Relaxed structures: Cmcm Hf3AlN(001) on P63/mcm Hf5Ge3(10-10)

5 cells of Hf3AlN(001) on 2 of Hf5Ge3(10-10), with [5-10] along [1-213]; the film is strained by −2.9% and −3.7% in the plane and +2.8% along its normal. The learned potential PET-MAD placed the film on the substrate, for up to three pairs of terminations. DFT then relaxed up to 6 Å on each side of the interface, with the rest of the substrate held and the rest of the film rigid, and the same atoms of each slab alone.

The interface (15 Al, 24 Ge, 85 Hf and 15 N atoms), relaxed in r2SCAN+rVV10:
139
Lattice="5.5015 7.9289 0 -5.5015 7.9289 0 0 0 40.32" pbc="T T F"
Ge -4.128 6.998 7.235
Ge 1.373 6.998 7.235
Ge -1.372 8.86 7.24
Ge 4.13 8.86 7.24
Hf -1.379 6.084 7.33
Hf 4.123 6.084 7.33
Hf -4.126 9.773 7.333
Hf 1.376 9.773 7.333
Hf -1.376 2.986 8.932
Hf 1.376 4.941 8.931
Hf -1.376 10.915 8.932
Hf 1.376 12.87 8.931
Hf -0.001 0 9.549
Hf -2.752 7.93 9.547
Hf -0.001 7.929 9.549
Hf 2.75 7.929 9.547
Ge 1.378 2.422 9.942
Ge -1.373 5.506 9.94
Ge 1.378 10.351 9.942
Ge -1.373 13.435 9.94
Ge -4.125 6.382 11.453
Ge 1.376 6.382 11.453
Ge -1.375 9.475 11.455
Ge 4.126 9.475 11.455
Hf -2.752 3.966 11.847
Hf -0.001 3.964 11.848
Hf 2.75 3.966 11.847
Hf -0.001 11.893 11.848
Hf -1.375 6.928 12.405
Hf 4.126 6.928 12.405
Hf -4.126 8.93 12.405
Hf 1.375 8.93 12.405
Hf -1.375 2.001 14.138
Ge 1.375 3.087 14.138
Ge -1.375 4.842 14.138
Hf 1.375 5.928 14.138
Hf -1.375 9.93 14.138
Ge 1.375 11.016 14.138
Ge -1.375 12.771 14.138
Hf 1.375 13.857 14.138
Hf -4.125 8.935 15.82
Hf -1.386 6.926 15.872
Hf 4.102 6.896 15.906
Hf 1.379 8.958 15.908
Hf -0.013 3.966 16.419
Hf -2.744 11.897 16.44
Hf 2.73 11.883 16.445
Hf 0 11.889 16.471
Ge -4.162 6.473 16.744
Ge 1.338 6.442 16.756
Ge -1.349 9.431 16.841
Ge 4.146 9.435 16.811
Ge 1.403 2.35 18.276
Ge -1.424 5.498 18.339
Ge 1.393 10.359 18.542
Ge -1.405 13.403 18.481
Hf 2.734 7.875 18.79
Hf -0.038 0.147 18.917
Hf -2.74 7.943 18.862
Hf 1.361 4.867 18.986
Hf -0.002 7.721 18.971
Hf 1.317 13.123 19.037
Hf -1.435 2.989 19.21
Hf -1.282 10.707 19.325
Hf 1.419 2.354 21.042
N -0.003 3.976 21.139
Hf -1.473 5.596 21.251
Hf 1.409 8.886 21.259
Hf -4.063 7.125 21.424
Hf 1.415 11.867 21.437
N 0.03 0.748 21.505
Hf 1.409 5.739 21.458
N -0.032 7.291 21.461
N -0.109 10.424 21.592
Hf 4.034 7.172 21.713
N 0.013 13.47 21.706
Hf -1.511 8.782 21.793
Hf -1.41 2.363 22.004
Hf -1.524 12.002 21.977
Hf 0.42 0.832 23.844
Hf 0.376 4.055 23.797
Al -2.665 4.197 23.794
Al -2.69 7.1 23.835
Hf 0.282 7.174 23.811
Al 2.703 8.652 23.822
Al -2.818 10.361 23.82
Al 2.713 5.683 23.886
Hf 0.438 10.365 23.866
Hf 0.368 13.546 23.917
Hf -1.468 2.441 25.714
Hf -1.472 11.95 25.743
Hf 4.043 7.2 25.829
Hf -1.463 8.781 25.764
Hf -1.446 5.611 25.883
N -0.016 0.852 26.117
N -0.016 4.024 26.117
N -0.016 7.196 26.117
N -0.016 10.367 26.117
N -0.016 13.539 26.117
Hf 1.433 2.439 26.437
Hf 1.433 5.611 26.437
Hf -4.069 7.197 26.437
Hf 1.433 8.783 26.437
Hf 1.433 11.954 26.437
Hf -0.41 0.855 28.384
Hf -0.41 4.027 28.384
Al 2.757 4.027 28.372
Al -2.744 5.612 28.372
Hf -0.41 7.198 28.384
Al 2.757 7.198 28.372
Al -2.744 8.784 28.372
Hf -0.409 10.37 28.384
Al 2.757 10.37 28.372
Hf -0.409 13.541 28.384
Hf 1.453 2.442 30.317
Hf 1.453 5.613 30.317
Hf -4.049 7.199 30.317
Hf 1.453 8.785 30.317
Hf 1.453 11.956 30.317
N -0.001 0.856 30.611
N -0.001 4.027 30.611
N -0.001 7.199 30.611
N -0.001 10.37 30.611
N -0.001 13.542 30.611
Hf -1.454 2.441 30.989
Hf -1.454 5.612 30.989
Hf 4.047 7.198 30.989
Hf -1.454 8.784 30.989
Hf -1.454 11.956 30.989
Hf 0.465 0.853 32.79
Hf 0.465 4.024 32.79
Hf 0.465 7.196 32.79
Hf 0.465 10.368 32.79
Hf 0.465 13.539 32.79
Al -2.66 4.024 33.073
Al 2.842 5.61 33.073
Al -2.66 7.196 33.073
Al 2.842 8.782 33.073
Al -2.66 10.368 33.073

The strained slab of Cmcm Hf3AlN(001) alone (15 Al, 45 Hf and 15 N atoms), relaxed in r2SCAN+rVV10:
75
Lattice="5.5015 7.9289 0 -5.5015 7.9289 0 0 0 25.6" pbc="T T F"
Hf 1.436 2.479 6.911
Hf 1.436 5.651 6.911
Hf -4.066 7.236 6.911
Hf 1.436 8.822 6.911
Hf 1.436 11.994 6.911
N 0.01 0.893 7.083
N 0.01 4.065 7.083
N 0.01 7.237 7.083
N 0.01 10.408 7.083
N 0.01 13.58 7.083
Hf -1.453 2.479 7.553
Hf -1.453 5.651 7.553
Hf 4.049 7.236 7.553
Hf -1.453 8.822 7.553
Hf -1.453 11.994 7.553
Hf 0.368 0.893 9.463
Al -2.808 4.065 9.453
Hf 0.368 4.065 9.463
Al 2.694 5.651 9.453
Al -2.808 7.237 9.453
Hf 0.368 7.237 9.463
Al 2.694 8.822 9.453
Al -2.808 10.408 9.453
Hf 0.368 10.408 9.463
Hf 0.368 13.58 9.463
Hf -1.516 2.479 11.39
Hf -1.516 5.651 11.39
Hf 3.986 7.237 11.39
Hf -1.516 8.822 11.39
Hf -1.516 11.994 11.39
N -0.068 0.893 11.72
N -0.068 4.064 11.72
N -0.068 7.236 11.72
N -0.068 10.408 11.72
N -0.068 13.579 11.72
Hf 1.38 2.48 12.041
Hf 1.38 5.652 12.041
Hf -4.121 7.237 12.041
Hf 1.38 8.823 12.041
Hf 1.38 11.995 12.041
Hf -0.462 0.896 13.988
Hf -0.462 4.067 13.988
Al 2.705 4.067 13.976
Al -2.797 5.653 13.976
Hf -0.462 7.239 13.988
Al 2.705 7.239 13.976
Al -2.797 8.824 13.976
Hf -0.462 10.41 13.988
Al 2.705 10.41 13.976
Hf -0.462 13.582 13.988
Hf 1.4 2.482 15.92
Hf 1.4 5.654 15.92
Hf -4.101 7.239 15.92
Hf 1.4 8.825 15.92
Hf 1.4 11.997 15.92
N -0.054 0.896 16.215
N -0.054 4.067 16.215
N -0.054 7.239 16.215
N -0.054 10.411 16.215
N -0.054 13.582 16.215
Hf -1.507 2.481 16.593
Hf -1.507 5.653 16.593
Hf 3.995 7.239 16.593
Hf -1.507 8.824 16.593
Hf -1.507 11.996 16.593
Hf 0.412 0.893 18.393
Hf 0.412 4.065 18.393
Hf 0.412 7.237 18.393
Hf 0.412 10.408 18.393
Hf 0.412 13.58 18.393
Al -2.713 4.065 18.677
Al 2.789 5.651 18.677
Al -2.713 7.237 18.677
Al 2.789 8.822 18.677
Al -2.713 10.408 18.677

The interface (15 Al, 24 Ge, 85 Hf and 15 N atoms), relaxed in r2SCAN+rVV10:
139
Lattice="5.5015 7.9289 0 -5.5015 7.9289 0 0 0 40.32" pbc="T T F"
Ge -4.128 6.998 7.249
Ge 1.373 6.998 7.249
Hf -1.379 6.084 7.344
Hf 4.123 6.084 7.344
Ge -1.372 8.86 7.254
Ge 4.13 8.86 7.254
Hf -4.126 9.773 7.347
Hf 1.376 9.773 7.347
Hf -1.376 2.986 8.946
Hf 1.376 4.941 8.945
Hf -1.376 10.915 8.946
Hf 1.376 12.87 8.945
Hf -0.001 0 9.563
Hf -2.752 7.93 9.561
Hf -0.001 7.929 9.563
Hf 2.75 7.929 9.561
Ge 1.378 2.422 9.956
Ge -1.373 5.506 9.954
Ge 1.378 10.351 9.956
Ge -1.373 13.435 9.954
Ge -4.125 6.382 11.467
Ge 1.376 6.382 11.467
Ge -1.375 9.475 11.469
Ge 4.126 9.475 11.469
Hf -2.752 3.966 11.86
Hf -0.001 3.964 11.862
Hf 2.75 3.966 11.86
Hf -0.001 11.893 11.862
Hf -1.375 6.928 12.419
Hf 4.126 6.928 12.419
Hf -4.126 8.93 12.419
Hf 1.375 8.93 12.419
Hf -1.375 2.001 14.152
Ge 1.375 3.087 14.152
Ge -1.375 4.842 14.152
Hf 1.375 5.928 14.152
Hf -1.375 9.93 14.152
Ge 1.375 11.016 14.152
Ge -1.375 12.771 14.152
Hf 1.375 13.857 14.152
Hf -1.376 6.963 15.816
Hf 4.114 6.951 15.891
Hf -4.143 8.95 15.887
Hf 1.373 9.006 15.948
Hf -2.756 3.997 16.451
Hf 0.013 3.987 16.455
Hf -2.738 11.898 16.451
Hf 0.012 11.9 16.452
Ge -4.148 6.452 16.783
Ge 1.374 6.469 16.762
Ge -1.396 9.446 16.811
Ge 4.134 9.485 16.851
Ge -1.357 5.584 18.284
Ge 1.4 2.403 18.416
Ge -1.347 13.438 18.38
Ge 1.419 10.428 18.547
Hf -2.827 7.901 18.839
Hf -0.013 7.899 18.791
Hf 2.707 7.964 18.871
Hf 1.49 4.998 19.037
Hf 5.425 8.009 18.956
Hf -1.296 3.121 19.238
Hf -1.293 10.731 19.213
Hf 1.367 13.055 19.169
Al -1.829 5.462 21.05
Al 3.75 6.616 21.235
Hf 1.244 2.077 21.304
Al -1.751 8.537 21.309
Al 3.814 9.402 21.29
Hf 1.457 11.302 21.443
Hf -4.218 6.928 21.56
Hf 1.253 8.283 21.622
Al -2.019 11.701 21.619
Hf 1.192 5.327 21.724
Hf -0.737 3.583 23.212
Hf -0.702 6.816 23.45
Hf -0.641 9.997 23.442
Hf 4.866 8.34 23.525
Hf -0.635 13.138 23.488
N 0.756 2.055 23.718
N 0.814 11.552 23.743
N 0.71 5.181 23.842
N -4.677 6.791 23.788
N 0.774 8.378 23.838
Hf -3.25 5.197 24.019
Hf -3.259 8.43 24.008
Hf 2.269 9.944 24.04
Hf 2.177 3.618 24.113
Hf 2.215 6.778 24.128
Hf 0.359 2.033 26.021
Al -1.965 3.615 25.994
Hf 0.32 5.21 26.031
Al 3.557 5.197 26.038
Al -1.984 6.813 26.014
Hf 0.36 8.388 26.036
Al 3.544 8.376 26.044
Al -1.958 9.981 26.017
Hf 0.396 11.559 26.024
Hf 0.392 14.723 26.027
Hf 2.233 3.626 27.973
Hf -3.268 5.211 27.973
Hf 2.233 6.797 27.973
Hf -3.268 8.383 27.973
Hf 2.233 9.969 27.973
N 0.785 2.038 28.29
N 0.785 5.21 28.29
N 0.785 8.382 28.29
N 0.785 11.553 28.29
N 0.785 14.725 28.29
Hf -0.667 3.626 28.599
Hf -0.667 6.797 28.599
Hf 4.835 8.383 28.599
Hf -0.667 9.969 28.599
Hf -0.667 13.14 28.599
Hf 1.188 2.039 30.555
Al -1.955 5.211 30.56
Hf 1.188 5.211 30.555
Hf -4.314 6.796 30.555
Al 3.546 6.797 30.56
Al -1.955 8.383 30.56
Hf 1.188 8.382 30.555
Al 3.546 9.968 30.56
Al -1.955 11.554 30.56
Hf 1.188 11.554 30.555
Hf -0.634 3.627 32.5
Hf -0.634 6.798 32.5
Hf 4.868 8.384 32.5
Hf -0.634 9.97 32.5
Hf -0.634 13.141 32.5
N 0.835 2.04 32.95
N 0.835 5.212 32.95
N -4.666 6.798 32.95
N 0.835 8.384 32.95
N 0.835 11.555 32.95
Hf 2.252 3.623 33.085
Hf -3.25 5.209 33.085
Hf 2.252 6.795 33.085
Hf -3.25 8.381 33.085
Hf 2.252 9.967 33.085

The strained slab of Cmcm Hf3AlN(001) alone (15 Al, 45 Hf and 15 N atoms), relaxed in r2SCAN+rVV10:
75
Lattice="5.5015 7.9289 0 -5.5015 7.9289 0 0 0 25.6" pbc="T T F"
Al -1.943 5.267 6.957
Al 3.558 6.853 6.957
Al -1.943 8.439 6.957
Al 3.558 10.024 6.957
Al -1.943 11.61 6.957
Hf 1.196 2.096 7.205
Hf 1.196 5.267 7.205
Hf -4.306 6.853 7.205
Hf 1.196 8.439 7.205
Hf 1.196 11.61 7.205
Hf -0.683 3.681 9.007
Hf -0.683 6.853 9.007
Hf 4.818 8.439 9.007
Hf -0.683 10.024 9.007
Hf -0.683 13.196 9.007
N 0.786 2.096 9.374
N 0.786 5.267 9.374
N -4.716 6.853 9.374
N 0.786 8.439 9.374
N 0.786 11.61 9.374
Hf 2.231 3.681 9.705
Hf -3.271 5.267 9.705
Hf 2.231 6.853 9.705
Hf -3.271 8.439 9.705
Hf 2.231 10.024 9.705
Hf 0.38 2.095 11.617
Al -1.941 3.681 11.623
Hf 0.38 5.267 11.617
Al 3.56 5.267 11.623
Al -1.941 6.853 11.623
Hf 0.38 8.439 11.617
Al 3.56 8.439 11.623
Al -1.941 10.024 11.623
Hf 0.38 11.61 11.617
Hf 0.38 14.782 11.617
Hf 2.239 3.682 13.566
Hf -3.263 5.267 13.566
Hf 2.239 6.853 13.566
Hf -3.263 8.439 13.566
Hf 2.239 10.025 13.566
N 0.791 2.095 13.884
N 0.791 5.266 13.884
N -4.711 6.852 13.884
N 0.791 8.438 13.884
N 0.791 11.609 13.884
Hf -0.661 3.682 14.193
Hf -0.661 6.853 14.193
Hf 4.841 8.439 14.193
Hf -0.661 10.025 14.193
Hf -0.661 13.196 14.193
Hf 1.193 2.095 16.149
Hf 1.193 5.267 16.149
Hf -4.308 6.853 16.149
Hf 1.193 8.438 16.149
Hf 1.193 11.61 16.149
Al -1.95 5.267 16.154
Al 3.552 6.853 16.154
Al -1.95 8.438 16.154
Al 3.552 10.024 16.154
Al -1.95 11.61 16.154
Hf -0.628 3.682 18.094
Hf -0.628 6.854 18.094
Hf 4.874 8.44 18.094
Hf -0.628 10.026 18.094
Hf -0.628 13.197 18.094
N 0.841 2.096 18.543
N 0.841 5.268 18.543
N -4.66 6.854 18.543
N 0.841 8.44 18.543
N 0.841 11.611 18.543
Hf 2.258 3.679 18.679
Hf -3.244 5.265 18.679
Hf 2.258 6.851 18.679
Hf -3.244 8.437 18.679
Hf 2.258 10.023 18.679

The interface (15 Al, 24 Ge, 85 Hf and 15 N atoms), relaxed in r2SCAN+rVV10:
139
Lattice="5.5015 7.9289 0 -5.5015 7.9289 0 0 0 40.32" pbc="T T F"
Ge 1.372 2.413 7.084
Ge -1.379 5.519 7.086
Ge 1.372 10.342 7.084
Ge -1.378 13.448 7.086
Hf -2.753 7.936 7.506
Hf -0.004 7.928 7.505
Hf 2.749 7.936 7.506
Hf 5.498 7.928 7.505
Hf -1.378 2.96 8.009
Hf 1.369 4.976 7.998
Hf -1.378 10.889 8.009
Hf 1.369 12.904 7.998
Hf 1.376 1.995 9.815
Hf -1.377 5.937 9.816
Ge -4.126 7.018 9.79
Ge 1.376 7.018 9.79
Ge -1.376 8.84 9.793
Ge 4.126 8.84 9.793
Hf 1.376 9.924 9.815
Hf -1.377 13.866 9.816
Hf -1.375 2.974 11.536
Hf 1.375 4.958 11.537
Hf -1.375 10.903 11.536
Hf 1.375 12.886 11.537
Hf 0 0 12.098
Hf -2.751 7.929 12.098
Hf 0 7.929 12.098
Hf 2.751 7.929 12.098
Ge 1.375 2.421 12.482
Ge -1.375 5.508 12.482
Ge 1.375 10.35 12.482
Ge -1.375 13.437 12.482
Ge -4.126 6.386 14.003
Ge 1.375 6.386 14.003
Ge -1.375 9.472 14.003
Ge 4.126 9.472 14.003
Hf -2.751 3.964 14.387
Hf 0 3.965 14.387
Hf 2.751 3.964 14.387
Hf 0 11.893 14.387
Hf -1.38 6.945 14.924
Hf 4.112 6.94 14.945
Hf -4.113 8.926 14.993
Hf 1.391 8.923 15.017
Hf -1.346 2.044 16.611
Hf -1.33 10.004 16.581
Ge 1.44 3.123 16.697
Ge -1.456 4.844 16.652
Hf 1.378 6.006 16.682
Hf -4.155 6.069 16.741
Ge 1.466 11.062 16.733
Ge -1.443 12.837 16.732
Hf -1.32 7.045 18.099
Hf 3.985 7.148 18.314
Hf -4.346 9.111 18.626
Hf 0.064 4.173 18.838
Hf 1.253 9.114 18.808
Hf 0.045 11.87 18.875
Ge -1.58 9.439 19.074
Ge 3.991 9.784 19.226
Hf -2.695 4.559 19.317
Hf -2.717 11.84 19.285
Ge 1.42 6.48 19.434
Ge 0.869 14.484 19.507
Hf -0.766 6.589 21.208
Hf 4.808 8.189 21.367
Hf -0.744 13.031 21.445
Hf -0.746 3.365 21.507
Hf -0.698 9.832 21.464
N -2.202 4.957 21.64
N -2.195 11.459 21.662
Hf -3.558 9.784 21.845
N 3.388 6.661 21.88
N -2.111 8.188 21.856
Hf 1.893 8.175 21.934
Hf 1.846 5.073 22.008
Hf -3.552 6.618 22.029
N 3.35 9.701 21.961
Hf 1.859 11.275 21.996
Al 0.647 3.408 23.978
Hf -1.714 5.011 23.985
Al 0.587 6.637 23.962
Hf 3.804 6.609 24.042
Al -4.869 8.226 23.953
Hf -1.725 8.201 24.019
Al 0.603 9.752 24.009
Hf -1.739 11.363 23.992
Al 0.62 12.935 23.977
Hf 3.8 9.781 24.064
Hf 1.907 5.023 25.901
Hf -3.592 6.607 25.919
Hf 1.912 8.192 25.943
Hf 1.911 11.364 25.923
Hf -3.589 9.78 25.953
N -2.144 5.021 26.27
N 3.358 6.607 26.27
N -2.144 8.193 26.27
N 3.358 9.779 26.27
N -2.144 11.364 26.27
Hf -0.695 3.437 26.59
Hf -0.695 6.608 26.59
Hf 4.806 8.194 26.59
Hf -0.695 9.78 26.59
Hf -0.695 12.951 26.59
Al 0.629 1.852 28.525
Hf -2.538 5.024 28.537
Al 0.629 5.024 28.525
Hf 2.964 6.61 28.537
Hf -2.538 8.196 28.537
Al 0.629 8.195 28.525
Hf 2.964 9.781 28.537
Hf -2.538 11.367 28.537
Al 0.629 11.367 28.525
Al 0.629 14.538 28.525
Hf -0.675 3.439 30.47
Hf -0.675 6.61 30.47
Hf 4.826 8.196 30.47
Hf -0.675 9.782 30.47
Hf -0.675 12.954 30.47
N -2.129 5.024 30.764
N 3.372 6.61 30.764
N -2.129 8.196 30.764
N 3.372 9.782 30.764
N -2.129 11.367 30.764
Hf 1.919 5.024 31.142
Hf -3.582 6.61 31.142
Hf 1.919 8.195 31.142
Hf -3.582 9.781 31.142
Hf 1.919 11.367 31.142
Hf -1.663 5.022 32.943
Hf 3.838 6.608 32.943
Hf -1.663 8.193 32.943
Hf 3.838 9.779 32.943
Hf -1.663 11.365 32.943
Al 0.713 3.436 33.226
Al 0.714 6.608 33.226
Al -4.788 8.193 33.226
Al 0.714 9.779 33.226
Al 0.714 12.951 33.226
